Relaxed structures: P63/mmc LiNbO2(0001) on P41212 SiO2(101)

6 cells of LiNbO2(0001) on 1 of SiO2(101), with [01-10] along [010]; the film is strained by −1.2% and −2.7% in the plane and +0.8% along its normal. The learned potential PET-MAD placed the film on the substrate, for up to three pairs of terminations. DFT then relaxed up to 6 Å on each side of the interface, with the rest of the substrate held and the rest of the film rigid, and the same atoms of each slab alone.

The interface (24 Li, 24 Nb, 88 O and 20 Si atoms), relaxed in r2SCAN+rVV10:
156
Lattice="4.9536 0 0 0 8.4577 0 0 0 56" pbc="T T F"
O 3.907 5.023 7.484
O 3.921 7.579 8.637
Si 4.208 5.911 8.699
O 0.823 5.942 9.239
O 2.117 0.856 9.449
O 4.556 1.629 9.449
Si 1.109 2.041 9.556
Si 3.637 0.254 9.685
O 1.571 3.469 9.902
O 3.326 5.465 10.06
Si 1.78 5.123 10.193
O 3.789 8.297 11.227
O 1.321 5.317 11.719
Si 3.987 0.318 12.765
O 3.653 1.9 12.767
O 0.569 0.077 13.197
Si 0.964 4.868 13.207
O 4.385 4.381 13.3
O 1.908 3.646 13.673
Si 3.441 3.158 13.767
O 3.046 7.95 13.777
O 1.174 6.131 14.186
Si 1.513 7.708 14.211
O 3.779 2.687 15.272
O 1.302 8.242 15.717
Si 3.989 3.22 16.778
O 3.651 4.797 16.802
O 0.569 2.978 17.212
Si 0.964 7.77 17.222
O 4.385 7.282 17.315
O 1.908 6.547 17.688
O 3.046 2.393 17.792
Si 3.441 6.06 17.782
O 1.174 0.575 18.201
Si 1.513 2.152 18.226
O 3.779 5.588 19.287
O 1.302 2.685 19.732
Si 3.989 6.121 20.793
O 3.651 7.698 20.817
Si 0.964 2.213 21.237
O 0.569 5.88 21.227
O 4.385 1.726 21.33
O 1.908 0.991 21.703
Si 3.441 0.503 21.797
O 3.046 5.295 21.807
O 1.178 3.475 22.208
Si 1.512 5.05 22.253
O 3.812 0.022 23.273
O 1.299 5.517 23.79
O 1.057 8.387 24.645
Si 4.489 0.485 24.657
O 4.436 2.103 24.777
O 3.205 4.408 25.226
Si 1.742 5.09 25.285
O 3.553 8.277 25.816
Si 4.221 3.295 25.893
O 0.712 4.076 26.015
Si 1.93 8.062 25.992
O 1.761 6.419 26.249
O 1.341 0.48 27.146
Li 4.74 0.34 28.133
Li 1.324 5.969 28.127
Li 2.062 1.844 28.16
O 2.994 0.428 29.438
O 0.485 1.791 29.436
O 2.935 3.191 29.432
O 0.495 4.676 29.445
O 0.473 7.431 29.441
O 2.901 6.051 29.451
Nb 1.324 0.393 30.72
Nb 3.797 1.826 30.719
Nb 1.298 3.232 30.698
Nb 3.777 4.628 30.671
Nb 3.769 7.447 30.71
Nb 1.301 6.05 30.76
O 0.49 1.816 32.048
O 2.952 3.233 32.036
O 0.458 4.624 32.048
O 2.964 0.406 32.053
O 2.964 6.033 32.051
O 0.467 7.463 32.066
Li 4.614 0.405 33.312
Li 2.133 1.819 33.308
Li 4.612 3.23 33.306
Li 2.141 4.625 33.311
Li 4.601 6.037 33.312
Li 2.138 7.457 33.324
O 1.317 0.405 34.598
O 3.794 1.814 34.598
O 1.317 3.224 34.598
O 3.794 4.634 34.598
O 1.317 6.043 34.598
O 3.794 7.453 34.598
Nb 2.964 0.404 35.936
Nb 0.487 1.813 35.936
Nb 2.964 3.223 35.936
Nb 0.487 4.632 35.936
Nb 2.964 6.042 35.936
Nb 0.487 7.452 35.936
O 1.317 0.403 37.273
O 3.794 1.813 37.273
O 1.317 3.222 37.273
O 3.794 4.632 37.273
O 1.317 6.042 37.273
O 3.794 7.451 37.273
Li 4.615 0.403 38.547
Li 2.139 1.813 38.547
Li 4.615 3.223 38.547
Li 2.139 4.632 38.547
Li 4.615 6.042 38.547
Li 2.139 7.452 38.547
O 2.96 0.403 39.823
O 0.483 1.812 39.823
O 2.96 3.222 39.823
O 0.483 4.632 39.823
O 2.96 6.041 39.823
O 0.483 7.451 39.823
Nb 1.312 0.402 41.158
Nb 3.789 1.812 41.158
Nb 1.312 3.221 41.158
Nb 3.789 4.631 41.158
Nb 1.312 6.041 41.158
Nb 3.789 7.45 41.158
O 2.961 0.404 42.494
O 0.484 1.813 42.494
O 2.961 3.223 42.494
O 0.484 4.632 42.494
O 2.961 6.042 42.494
O 0.484 7.452 42.494
Li 4.622 0.404 43.77
Li 2.128 1.813 43.766
Li 4.622 3.224 43.77
Li 2.128 4.632 43.766
Li 4.622 6.043 43.77
Li 2.128 7.451 43.766
O 1.303 0.407 45.039
O 3.812 1.816 45.008
O 1.303 3.226 45.039
O 3.812 4.636 45.008
O 1.303 6.045 45.039
O 3.812 7.455 45.008
Nb 2.976 0.404 46.334
Nb 2.976 3.223 46.334
Nb 2.976 6.043 46.334
Nb 0.479 1.814 46.394
Nb 0.479 4.633 46.394
Nb 0.479 7.453 46.394
O 1.343 0.404 47.729
O 3.778 1.813 47.659
O 1.343 3.224 47.729
O 3.778 4.633 47.659
O 1.343 6.043 47.729
O 3.778 7.452 47.659
Li 2.192 1.815 48.578
Li 2.192 4.635 48.578
Li 2.192 7.454 48.578

The strained slab of P63/mmc LiNbO2(0001) alone (24 Li, 24 Nb and 48 O atoms), relaxed in r2SCAN+rVV10:
96
Lattice="4.9536 0 0 0 8.4577 0 0 0 33.6" pbc="T T F"
Li 4.589 0.405 6.716
Li 4.589 3.224 6.716
Li 4.589 6.043 6.716
O 0.462 1.815 7.6
O 0.462 4.634 7.6
O 0.462 7.453 7.6
O 3.001 0.405 7.671
O 3.001 3.224 7.671
O 3.001 6.043 7.671
Nb 1.333 0.405 8.944
Nb 1.333 3.224 8.944
Nb 1.333 6.043 8.944
Nb 3.793 1.814 8.994
Nb 3.793 4.634 8.994
Nb 3.793 7.453 8.994
O 2.96 0.405 10.319
O 0.51 1.815 10.297
O 2.96 3.224 10.319
O 0.51 4.634 10.297
O 2.96 6.043 10.319
O 0.51 7.453 10.297
Li 4.638 0.404 11.587
Li 2.146 1.814 11.584
Li 4.638 3.223 11.587
Li 2.146 4.633 11.584
Li 4.638 6.043 11.587
Li 2.146 7.452 11.584
O 1.334 0.404 12.852
O 3.811 1.814 12.852
O 1.334 3.223 12.852
O 3.811 4.633 12.852
O 1.334 6.043 12.852
O 3.811 7.452 12.852
Nb 2.981 0.403 14.19
Nb 0.504 1.812 14.19
Nb 2.981 3.222 14.19
Nb 0.504 4.632 14.19
Nb 2.981 6.041 14.19
Nb 0.504 7.451 14.19
O 1.334 0.402 15.527
O 3.811 1.812 15.527
O 1.334 3.222 15.527
O 3.811 4.631 15.527
O 1.334 6.041 15.527
O 3.811 7.45 15.527
Li 4.632 0.403 16.801
Li 2.155 1.812 16.801
Li 4.632 3.222 16.801
Li 2.155 4.632 16.801
Li 4.632 6.041 16.801
Li 2.155 7.451 16.801
O 2.977 0.402 18.076
O 0.5 1.812 18.076
O 2.977 3.221 18.076
O 0.5 4.631 18.076
O 2.977 6.041 18.076
O 0.5 7.45 18.076
Nb 1.329 0.401 19.412
Nb 3.806 1.811 19.412
Nb 1.329 3.221 19.412
Nb 3.806 4.63 19.412
Nb 1.329 6.04 19.412
Nb 3.806 7.449 19.412
O 2.977 0.403 20.748
O 0.501 1.812 20.748
O 2.977 3.222 20.748
O 0.501 4.632 20.748
O 2.977 6.041 20.748
O 0.501 7.451 20.748
Li 4.638 0.404 22.024
Li 2.145 1.812 22.02
Li 4.638 3.223 22.024
Li 2.145 4.631 22.02
Li 4.638 6.042 22.024
Li 2.145 7.45 22.02
O 1.32 0.406 23.293
O 3.829 1.815 23.262
O 1.32 3.225 23.293
O 3.829 4.635 23.262
O 1.32 6.044 23.293
O 3.829 7.454 23.262
Nb 2.993 0.404 24.588
Nb 0.495 1.813 24.647
Nb 2.993 3.223 24.588
Nb 0.495 4.633 24.647
Nb 2.993 6.042 24.588
Nb 0.495 7.452 24.647
O 3.795 1.813 25.913
O 3.795 4.632 25.913
O 3.795 7.451 25.913
O 1.36 0.404 25.983
O 1.36 3.223 25.983
O 1.36 6.042 25.983
Li 2.209 1.815 26.831
Li 2.209 4.634 26.831
Li 2.209 7.453 26.831
